Relaxed structures: Fd-3m NdMg2(100) on Pm-3m Pd3Sn(100)

2 cells of NdMg2(100) on 5 of Pd3Sn(100), with [010] along [012]; the film is strained by +3.2% and +3.2% in the plane and −2.0% along its normal. The learned potential PET-MAD placed the film on the substrate, for up to three pairs of terminations. DFT then relaxed up to 6 Å on each side of the interface, with the rest of the substrate held and the rest of the film rigid, and the same atoms of each slab alone.

The interface (24 Mg, 12 Nd, 45 Pd and 15 Sn atoms), relaxed in r2SCAN+rVV10:
96
Lattice="3.9931 7.9861 0 -7.9861 3.9931 0 0 0 35.84" pbc="T T F"
Sn -0.001 0.001 6.59
Pd -1.996 1.998 6.558
Sn -3.995 3.994 6.59
Sn -0.001 3.994 6.59
Pd -5.989 5.991 6.558
Pd -1.996 5.991 6.558
Pd 1.997 5.991 6.558
Sn -3.995 7.987 6.59
Sn -0.001 7.987 6.59
Pd -1.996 9.984 6.558
Pd -3.994 1.998 8.519
Pd -0.001 1.998 8.519
Pd -5.989 3.995 8.52
Pd -1.996 3.995 8.52
Pd 1.997 3.995 8.52
Pd -3.994 5.991 8.519
Pd -0.001 5.991 8.519
Pd -1.996 7.988 8.52
Pd 1.997 7.988 8.52
Pd -3.994 9.984 8.519
Pd -1.999 1.996 10.509
Sn -3.994 3.992 10.543
Sn -0.001 3.992 10.543
Pd -5.992 5.99 10.509
Pd -1.999 5.99 10.509
Pd 1.994 5.99 10.509
Sn -3.994 7.985 10.543
Sn -0.001 7.985 10.543
Sn 3.992 7.985 10.543
Pd -1.999 9.983 10.509
Pd -3.99 2 12.49
Pd 0.001 1.995 12.504
Pd -5.996 3.992 12.515
Pd -1.998 3.993 12.525
Pd -3.997 5.991 12.504
Pd -0.007 5.986 12.489
Pd -5.986 7.987 12.515
Pd -1.995 7.977 12.47
Pd 1.992 7.995 12.47
Pd -3.995 9.983 12.515
Pd 1.961 6.064 14.439
Pd -1.964 9.909 14.44
Pd -1.998 1.932 14.476
Sn -7.964 4.005 14.517
Sn -3.992 4.022 14.475
Sn -0.004 3.964 14.474
Pd -5.99 5.99 14.516
Pd -1.998 6.054 14.476
Sn -4.018 7.975 14.517
Sn -0.002 7.987 14.563
Pd -5.955 3.93 16.425
Pd -1.997 3.993 16.399
Pd 1.958 4.058 16.423
Pd -3.995 9.984 16.38
Pd -3.984 2.029 16.461
Pd -0.012 5.959 16.46
Pd -0.149 2.018 16.628
Pd -3.845 5.968 16.627
Pd -2.117 8.017 16.638
Pd 2.113 7.957 16.637
Nd -5.989 5.992 18.27
Nd -0.003 7.987 18.312
Mg -3.532 3.634 18.514
Mg -0.464 4.357 18.515
Mg 2.448 5.662 18.479
Mg -2.452 10.313 18.48
Nd -0.983 1.026 19.477
Nd -3.013 6.965 19.487
Mg 1.496 3.599 20.974
Mg -5.493 4.392 20.974
Mg 0.525 6.378 21.005
Mg -0.53 9.598 21.004
Nd -3.995 9.986 21.815
Nd -1.998 3.993 21.884
Mg 0.498 1.5 22.94
Mg -4.494 6.491 22.939
Mg -1.498 7.489 22.94
Mg 1.496 8.487 22.939
Nd -4.992 2.999 24.003
Nd 0.998 4.995 24.003
Mg -1.496 2.498 25.072
Mg -2.495 5.491 25.07
Mg 3.495 7.488 25.07
Mg -3.493 8.487 25.072
Nd -5.994 5.992 26.261
Nd -0.004 7.989 26.261
Mg -3.476 3.503 27.21
Mg -0.522 4.486 27.208
Mg 2.513 5.5 27.21
Mg -2.518 10.476 27.208
Nd -1 1 28.198
Nd -2.997 6.989 28.198
Mg 1.502 3.477 29.214
Mg -5.503 4.516 29.216
Mg 0.487 6.513 29.216
Mg -0.495 9.467 29.214

The strained slab of Fd-3m NdMg2(100) alone (24 Mg and 12 Nd atoms), relaxed in r2SCAN+rVV10:
36
Lattice="3.9931 7.9861 0 -7.9861 3.9931 0 0 0 25.6" pbc="T T F"
Nd -5.997 5.989 7.276
Nd 0.002 7.989 7.288
Mg -3.453 3.517 7.956
Mg -0.543 4.488 7.954
Mg 2.541 5.501 7.956
Mg -2.535 10.462 7.955
Nd -1.006 0.998 9.041
Nd -2.99 6.99 9.019
Mg 1.498 3.509 10.122
Mg -5.484 4.485 10.123
Mg 0.5 6.475 10.129
Mg -0.507 9.5 10.128
Nd -1.998 3.995 11.204
Nd -3.998 9.988 11.205
Mg 0.498 1.5 12.19
Mg -4.494 6.491 12.188
Mg -1.498 7.49 12.19
Mg 1.496 8.488 12.188
Nd -4.992 2.999 13.253
Nd 0.998 4.996 13.253
Mg -1.496 2.498 14.322
Mg -2.495 5.492 14.319
Mg 3.495 7.489 14.319
Mg -3.492 8.488 14.322
Nd -5.994 5.993 15.511
Nd -0.004 7.99 15.511
Mg -3.476 3.504 16.459
Mg -0.521 4.487 16.458
Mg 2.514 5.5 16.459
Mg -2.518 10.476 16.458
Nd -1 1.001 17.448
Nd -2.996 6.99 17.448
Mg 1.502 3.478 18.464
Mg -5.502 4.517 18.466
Mg 0.487 6.513 18.466
Mg -0.494 9.467 18.464

The interface (24 Mg, 12 Nd, 45 Pd and 15 Sn atoms), relaxed in r2SCAN+rVV10:
96
Lattice="3.9931 7.9861 0 -7.9861 3.9931 0 0 0 38.4" pbc="T T F"
Sn -0.001 0.001 7.703
Pd -1.996 1.998 7.67
Sn -3.995 3.994 7.703
Sn -0.001 3.994 7.703
Pd -5.989 5.991 7.67
Pd -1.996 5.991 7.67
Pd 1.997 5.991 7.67
Sn -3.995 7.987 7.703
Sn -0.001 7.987 7.703
Pd -1.996 9.984 7.67
Pd -3.994 1.998 9.632
Pd -0.001 1.998 9.632
Pd -5.989 3.995 9.632
Pd -1.996 3.995 9.632
Pd 1.997 3.995 9.632
Pd -3.994 5.991 9.632
Pd -0.001 5.991 9.632
Pd -1.996 7.988 9.632
Pd 1.997 7.988 9.632
Pd -3.994 9.984 9.632
Pd -1.999 1.996 11.621
Pd -5.992 5.99 11.621
Pd -1.999 5.99 11.621
Pd 1.994 5.99 11.621
Pd -1.999 9.983 11.621
Sn -3.994 3.992 11.656
Sn -0.001 3.992 11.656
Sn -3.994 7.985 11.656
Sn -0.001 7.985 11.656
Sn 3.992 7.985 11.656
Pd -0.014 1.997 13.569
Pd -5.982 4.009 13.621
Pd -2.009 3.995 13.617
Pd 0.009 5.979 13.589
Pd -5.98 7.982 13.611
Pd -2 7.988 13.602
Pd 1.989 7.98 13.604
Pd -3.987 10.005 13.603
Pd -0.002 9.977 13.622
Pd -3.999 5.988 13.662
Pd -1.941 1.986 15.554
Sn -3.971 3.984 15.615
Sn -0.003 4.021 15.627
Pd -6.123 5.999 15.6
Pd -1.92 6.013 15.595
Pd 1.996 5.982 15.564
Sn -3.989 7.991 15.581
Sn -0.044 7.982 15.624
Pd -2.002 9.982 15.581
Sn -3.971 11.965 15.658
Pd -4.019 6.007 17.441
Pd 1.953 7.985 17.497
Pd -3.954 1.996 17.57
Pd -5.963 3.953 17.647
Pd -1.99 3.976 17.601
Pd -5.955 8.026 17.614
Pd -3.983 9.938 17.622
Pd -0.054 2.05 17.74
Pd 0.034 5.954 17.708
Pd -2.021 8.007 17.717
Mg -5.815 5.938 19.304
Mg 0.15 7.937 19.378
Mg -1.733 10.013 19.496
Mg 0.27 4.011 19.559
Nd -2.31 5.892 19.623
Nd 3.713 7.89 19.566
Mg -2.37 2.415 19.718
Mg -4.374 8.421 19.785
Nd -4.512 4.306 21.717
Nd 1.469 6.299 21.727
Mg -1.11 3.94 22.368
Mg -3.084 9.943 22.352
Mg -2.07 7.098 22.55
Mg -0.065 1.09 22.559
Nd -5.574 7.412 23.124
Nd 0.391 9.409 23.105
Mg -6.029 3.921 24.52
Mg -3.033 4.919 24.521
Mg -0.039 5.917 24.52
Mg 2.957 6.916 24.521
Nd -0.54 2.434 25.607
Nd -2.536 8.423 25.607
Mg -4.026 2.911 26.674
Mg 1.964 4.907 26.674
Mg -5.029 5.92 26.653
Mg 0.961 7.916 26.653
Nd -1.542 5.422 27.774
Nd -3.539 11.412 27.774
Mg -2.018 1.895 28.86
Mg 0.958 2.891 28.86
Mg -4.014 7.885 28.86
Mg -1.039 8.881 28.86
Nd -4.535 4.435 29.704
Nd 1.455 6.431 29.704
Mg 0.101 0.514 30.733
Mg -1.896 6.504 30.733

The strained slab of Fd-3m NdMg2(100) alone (24 Mg and 12 Nd atoms), relaxed in r2SCAN+rVV10:
36
Lattice="3.9931 7.9861 0 -7.9861 3.9931 0 0 0 25.6" pbc="T T F"
Mg -4.88 5.809 6.737
Mg 1.111 7.798 6.738
Nd -7.538 3.802 7.805
Nd -1.551 5.798 7.805
Mg -2.062 2.3 8.51
Mg 0.959 3.308 8.511
Mg -4.059 8.291 8.511
Mg -1.037 9.296 8.51
Nd -4.54 4.776 9.71
Nd 1.45 6.772 9.712
Mg -0.057 1.322 10.739
Mg -1.032 4.247 10.717
Mg -2.054 7.311 10.739
Mg -3.028 10.237 10.717
Nd -3.537 1.788 11.783
Nd -5.534 7.778 11.783
Mg -6.032 4.27 12.791
Mg -3.036 5.269 12.793
Mg -0.042 6.267 12.791
Mg 2.954 7.265 12.793
Nd -0.543 2.783 13.878
Nd -2.539 8.773 13.878
Mg -4.029 3.26 14.945
Mg 1.961 5.257 14.945
Mg -5.032 6.269 14.924
Mg 0.958 8.266 14.924
Nd -7.535 3.775 16.046
Nd -1.545 5.772 16.046
Mg -2.021 2.245 17.131
Mg 0.955 3.241 17.131
Mg -4.017 8.234 17.131
Mg -1.042 9.23 17.131
Nd -4.537 4.784 17.975
Nd 1.452 6.781 17.975
Mg 0.098 0.864 19.004
Mg -1.899 6.853 19.004

The interface (24 Mg, 12 Nd, 45 Pd and 15 Sn atoms), relaxed in r2SCAN+rVV10:
96
Lattice="3.9931 7.9861 0 -7.9861 3.9931 0 0 0 35.84" pbc="T T F"
Sn -0.001 0.001 6.54
Pd -1.996 1.998 6.508
Sn -3.995 3.994 6.54
Sn -0.001 3.994 6.54
Pd -5.989 5.991 6.508
Pd -1.996 5.991 6.508
Pd 1.997 5.991 6.508
Sn -3.995 7.987 6.54
Sn -0.001 7.987 6.54
Pd -1.996 9.984 6.508
Pd -3.994 1.998 8.469
Pd -0.001 1.998 8.469
Pd -5.989 3.995 8.47
Pd -1.996 3.995 8.47
Pd 1.997 3.995 8.47
Pd -3.994 5.991 8.469
Pd -0.001 5.991 8.469
Pd -1.996 7.988 8.47
Pd 1.997 7.988 8.47
Pd -3.994 9.984 8.469
Pd -1.999 1.996 10.459
Sn -3.994 3.992 10.494
Sn -0.001 3.992 10.494
Pd -5.992 5.99 10.459
Pd -1.999 5.99 10.459
Pd 1.994 5.99 10.459
Sn -3.994 7.985 10.494
Sn -0.001 7.985 10.494
Sn 3.992 7.985 10.494
Pd -1.999 9.983 10.459
Pd -3.996 2.009 12.45
Pd 1.991 3.989 12.417
Pd -4 5.975 12.441
Pd -1.993 7.991 12.416
Pd -3.989 9.996 12.442
Pd 0.001 1.983 12.45
Pd -5.991 3.992 12.508
Pd -1.977 4.006 12.468
Pd -0.001 5.989 12.5
Pd 1.975 7.973 12.467
Pd -1.998 1.995 14.42
Pd 2.045 5.914 14.428
Pd -6.007 6.086 14.448
Pd -2.046 6.069 14.427
Sn -3.995 7.986 14.427
Pd -1.978 9.882 14.449
Sn -0.029 0.029 14.46
Sn -3.967 3.963 14.458
Sn 0.003 3.964 14.49
Sn -0.004 8.014 14.492
Pd -5.99 3.992 16.251
Pd -0.001 5.989 16.284
Pd -2.023 3.907 16.372
Pd -3.99 6.124 16.394
Pd 2.02 8.075 16.379
Pd -3.992 9.849 16.394
Pd 0.054 2.006 16.687
Pd 1.878 3.947 16.746
Pd -0.054 9.973 16.695
Pd -1.872 8.03 16.757
Mg -4.241 4.278 18.061
Mg -1.763 5.707 18.066
Mg 1.767 6.263 18.059
Mg -3.748 11.698 18.061
Nd -3.991 7.986 18.649
Nd -1.992 2.005 18.727
Mg 0.417 4.404 19.701
Mg -6.408 5.61 19.702
Mg -0.414 7.601 19.666
Mg -1.583 10.379 19.711
Nd -3.009 4.977 21.127
Nd 3.003 7.014 21.125
Mg -0.463 2.506 21.939
Mg -5.516 7.504 21.926
Mg -2.473 8.478 21.925
Mg 0.459 9.483 21.935
Nd -5.993 4 22.962
Nd -0.003 5.996 22.962
Mg -2.499 3.499 24.019
Mg -3.498 6.495 24.02
Mg 2.492 8.492 24.02
Mg -4.495 9.489 24.019
Nd 0.994 3.002 25.122
Nd -1.003 8.991 25.122
Mg -4.5 4.499 26.153
Mg -1.503 5.495 26.153
Mg 1.49 6.495 26.153
Mg -3.499 11.485 26.153
Nd -2.008 2.004 27.302
Nd -4.005 7.994 27.302
Mg 0.494 4.485 28.327
Mg -6.502 5.506 28.331
Mg -0.513 7.503 28.331
Mg -1.503 10.474 28.327
Nd -3.007 4.988 29.081
Nd 2.983 6.984 29.081

The strained slab of Fd-3m NdMg2(100) alone (24 Mg and 12 Nd atoms), relaxed in r2SCAN+rVV10:
36
Lattice="3.9931 7.9861 0 -7.9861 3.9931 0 0 0 25.6" pbc="T T F"
Mg -4.429 4.519 7.221
Mg -1.563 5.474 7.221
Mg 1.56 6.515 7.221
Mg -3.56 11.464 7.221
Nd -1.998 2.001 8.279
Nd -3.994 7.991 8.279
Mg 0.509 4.463 9.185
Mg -6.502 5.531 9.185
Mg -0.512 7.528 9.185
Mg -1.487 10.453 9.185
Nd -2.997 5 10.179
Nd 2.992 6.997 10.179
Mg -0.497 2.503 11.312
Mg -5.495 7.492 11.312
Mg -2.493 8.492 11.312
Mg 0.494 9.488 11.312
Nd -5.99 4 12.344
Nd 0 5.996 12.344
Mg -2.496 3.499 13.4
Mg -3.495 6.495 13.402
Mg 2.495 8.492 13.402
Mg -4.493 9.488 13.4
Nd 0.996 3.001 14.503
Nd -1 8.991 14.503
Mg -4.497 4.498 15.534
Mg -1.5 5.495 15.534
Mg 1.492 6.495 15.534
Mg -3.497 11.485 15.534
Nd -2.005 2.004 16.683
Nd -4.002 7.994 16.683
Mg 0.497 4.484 17.709
Mg -6.499 5.506 17.712
Mg -0.51 7.503 17.712
Mg -1.5 10.474 17.709
Nd -3.004 4.987 18.463
Nd 2.986 6.984 18.463
